Relaxed surfaces of Zr2Sc2GeS8 (C2/m)

Miller indices refer to the conventional cell with roughly a = 12.8 Å, b = 7.4 Å, c = 6.6 Å, beta = 108.7°. A slab's termination, or an adsorbate's site, needn't be the most stable one. Unless it was free, the lattice is the bulk crystal's, which may come from another functional.

A (001) slab (4 Ge, 32 S, 8 Sc and 8 Zr atoms), relaxed in r2SCAN:
52
Lattice="7.4063 0 0 -0.0269 12.8435 0 0 0 27.5821" pbc="T T F"
Ge 6.363 12.235 7.925
S 0.793 4.734 9.089
S 6.371 1.41 9.218
S 4.501 4.781 9.156
S 2.68 7.989 9.171
S 6.312 8.008 9.186
S 0.713 11.238 9.235
S 4.563 11.215 9.168
S 2.617 1.448 9.266
Zr 0.816 6.893 10.414
Zr 2.68 3.689 10.453
Sc 6.339 3.741 10.547
Sc 4.481 6.883 10.576
Sc 2.634 10.023 10.646
Zr 6.352 10.005 10.748
Sc 0.811 0.474 10.817
Zr 4.439 0.522 10.772
S 4.493 2.661 12.005
S 2.577 5.784 12.017
S 6.424 5.81 12.02
S 0.809 8.967 12.021
S 0.791 2.72 12.055
S 4.47 9.026 12.085
S 2.654 12.164 12.116
S 6.272 12.192 12.168
Ge 0.747 4.768 13.544
Ge 4.505 11.131 14.038
S 6.387 3.707 15.414
S 4.488 0.335 15.527
S 2.598 3.735 15.466
S 0.783 6.873 15.497
S 0.786 0.394 15.577
S 4.443 6.932 15.561
S 2.675 10.115 15.565
S 6.235 10.089 15.562
Zr 0.84 2.534 16.811
Sc 4.468 2.581 16.765
Zr 6.306 5.894 16.834
Sc 2.618 5.876 16.936
Sc 0.771 9.015 17.006
Sc 6.32 12.158 17.035
Zr 2.572 12.21 17.129
Zr 4.436 9.006 17.168
S 2.663 1.607 18.316
S 4.539 4.661 18.347
S 6.314 1.645 18.364
S 0.689 4.683 18.414
S 2.572 7.91 18.411
S 6.347 7.891 18.396
S 0.751 11.117 18.426
S 4.46 11.165 18.493
Ge 6.295 3.663 19.657

A (111) slab (3 Ge, 24 S, 6 Sc and 6 Zr atoms), relaxed in r2SCAN:
39
Lattice="7.4063 0 0 1.7776 9.8228 0 0 0 26.2096" pbc="T T F"
S 6.44 2.729 7.592
S 2.831 2.781 7.638
S 4.442 9.233 8.163
Sc 4.646 1.07 8.314
Zr 0.91 1.222 8.308
S 8.369 9.205 8.338
Ge 2.73 7.707 8.987
S 4.635 5.455 9.581
S 8.364 5.426 9.671
Zr 2.797 3.744 9.977
Sc 6.493 3.728 9.963
S 0.949 1.992 10.582
S 4.639 1.975 10.577
S 2.767 7.857 11.561
S 6.565 7.853 11.714
Sc 8.353 6.074 12.141
Zr 4.699 6.19 12.062
S 2.882 4.359 12.515
S 6.446 4.369 12.489
Ge 4.686 2.486 13.105
S 2.926 0.604 13.72
S 6.49 0.614 13.695
Zr 6.45 8.606 14.148
Sc 2.797 8.722 14.069
S 4.585 6.942 14.495
S 8.383 6.939 14.649
S 1.017 2.98 15.627
S 4.733 2.998 15.632
Sc 2.88 1.245 16.246
Zr 6.575 1.229 16.232
S 2.786 9.37 16.538
S 6.515 9.341 16.629
Ge 8.42 7.089 17.223
Zr 1.056 3.751 17.902
Sc 4.726 3.903 17.895
S 2.781 5.59 17.872
S 6.708 5.563 18.046
S 2.932 2.244 18.617
S 6.541 2.192 18.572

A (110) slab (2 Ge, 16 S, 4 Sc and 4 Zr atoms), relaxed in r2SCAN:
26
Lattice="6.678 0 0 2.1504 7.0872 0 0 0 26.0659" pbc="T T F"
S 6.272 3.039 7.097
S 6.884 6.706 7.556
Zr 6.648 1.067 8.413
Sc 7.833 4.44 8.35
S 3.274 5.873 9.032
S 2.18 2.191 9.167
Ge 5.682 7.014 9.628
S 5.642 1.257 10.635
S 6.85 4.805 10.591
Sc 1.132 2.566 11.49
Zr 2.296 6.047 11.478
S 2.078 0.333 12.262
S 3.162 3.868 12.341
S 7.816 6.422 13.725
S 6.751 2.87 13.804
Sc 1.019 0.638 14.575
Zr 2.005 4.244 14.587
S 3.186 1.947 15.431
S 4.129 5.485 15.475
Ge 5.297 3.277 16.438
S 6.648 1.013 16.898
S 7.704 4.418 17.034
Zr 2.181 2.136 17.653
Sc 3.146 5.85 17.715
S 4.095 3.584 18.51
S 2.556 0.165 18.969

A (20-1) slab (2 Ge, 16 S, 4 Sc and 4 Zr atoms), relaxed in r2SCAN with the first 13 atoms held:
26
Lattice="7.4197 0 0 -3.7099 7.5475 0 0 0 23.2847" pbc="T T F"
S 0 5.303 10.115
S 3.71 1.742 10.271
Zr 1.81 3.541 10.278
Zr 5.61 3.541 10.278
S 3.71 5.341 10.285
S 0 1.78 10.442
S 1.932 3.564 12.843
S 5.487 3.564 12.843
Sc 3.71 1.689 12.896
Ge 3.71 5.544 12.95
Sc 0 1.852 13.004
S -1.932 7.525 13.057
S 1.932 7.525 13.057
S -1.744 7.018 7.198
S 1.744 7.018 7.198
Ge 3.71 1.045 7.617
S 1.951 3.623 7.733
S 5.469 3.623 7.733
Sc 0 5.261 7.664
Sc 3.71 5.494 7.827
S 3.71 1.779 15.391
S 3.71 5.771 15.514
Zr -1.833 7.515 15.507
Zr 1.833 7.515 15.507
S 0 1.687 15.718
S 0 6.134 16.427

A (40-1) slab (8 Ge, 64 S, 16 Sc and 16 Zr atoms), relaxed in r2SCAN:
104
Lattice="13.2588 0 0 4.1521 14.2467 0 0 0 27.6721" pbc="T T F"
Ge 6.407 13.593 7.542
S 9.794 8.719 7.831
S 7.776 1.616 7.859
S 2.306 5.095 8.001
S 3.36 8.708 7.999
S 1.323 1.402 8.057
S 4.517 12.358 8.056
S 9.312 5.029 8.372
S 11.385 12.124 8.372
Sc 15.084 7.195 9.073
Sc 12.792 0.139 9.231
Zr 6.308 0.172 9.173
Zr 7.276 3.639 9.208
Sc 14.111 3.693 9.204
Zr 8.314 7.275 9.201
Zr 9.361 10.716 9.167
Sc 16.155 10.673 9.204
S 8.254 13.055 9.554
S 6.212 5.912 9.692
S 5.181 2.338 9.925
S 11.836 2.45 9.937
S 12.823 5.846 9.95
S 7.252 9.495 9.939
S 13.908 9.551 9.949
S 14.899 12.943 9.936
Ge 10.584 4.702 10.445
Ge 12.647 11.715 10.448
S 8.253 3.426 11.411
S 9.275 6.925 11.4
S 10.337 10.548 11.382
S 11.351 14.041 11.391
S 2.639 6.958 11.46
S 4.677 14.096 11.461
S 1.673 3.377 11.569
S 3.754 10.499 11.569
Sc 6.205 2.048 12.233
Sc 7.065 5.664 12.172
Sc 8.282 9.186 12.237
Sc 9.165 12.79 12.201
Zr 12.769 2.058 12.3
Zr 13.858 5.674 12.27
Zr 14.872 9.139 12.271
Zr 15.899 12.773 12.301
S 4.151 0.766 13.081
S 5.145 4.232 13.078
S 11.828 4.29 13.097
S 6.222 7.909 13.078
S 7.247 11.37 13.081
S 13.902 11.398 13.093
S 10.841 0.703 13.248
S 12.941 7.823 13.238
Ge 2.943 3.071 13.835
Ge 4.987 10.075 13.837
S 8.248 5.322 14.434
S 10.348 12.443 14.425
S 7.287 1.748 14.579
S 0.683 1.775 14.591
S 1.709 5.237 14.594
S 2.785 8.913 14.594
S 9.361 8.856 14.575
S 3.779 12.38 14.591
Zr 5.29 0.373 15.371
Zr 6.317 4.007 15.401
Sc 12.907 3.96 15.435
Zr 7.331 7.472 15.402
Zr 8.42 11.088 15.372
Sc 14.984 11.098 15.439
Sc 12.024 0.355 15.471
Sc 14.124 7.481 15.5
S 4.176 2.647 16.103
S 6.257 9.769 16.104
S 5.292 6.187 16.212
S 7.405 13.297 16.211
S 10.852 2.597 16.29
S 11.914 6.221 16.272
S 12.936 9.72 16.262
S 13.99 13.352 16.281
Ge 8.542 1.431 17.224
Ge 10.605 8.443 17.227
S 6.29 0.203 17.736
S 7.281 3.594 17.723
S 13.937 3.651 17.733
S 8.367 7.299 17.722
S 9.353 10.696 17.735
S 16.008 10.807 17.747
S 14.977 7.233 17.98
S 12.935 0.091 18.118
Sc 8.397 13.007 18.441
Zr 11.828 2.429 18.506
Sc 5.034 2.473 18.468
Zr 12.875 5.871 18.471
Sc 7.078 9.453 18.468
Zr 13.913 9.507 18.464
Zr 14.881 12.973 18.499
Sc 6.105 5.951 18.599
S 9.804 1.021 19.3
S 11.877 8.116 19.3
S 3.414 0.788 19.616
S 6.607 11.744 19.615
S 4.57 4.438 19.673
S 5.624 8.051 19.671
S 11.395 4.426 19.841
S 13.413 11.53 19.813
Ge 5.675 13.799 20.13
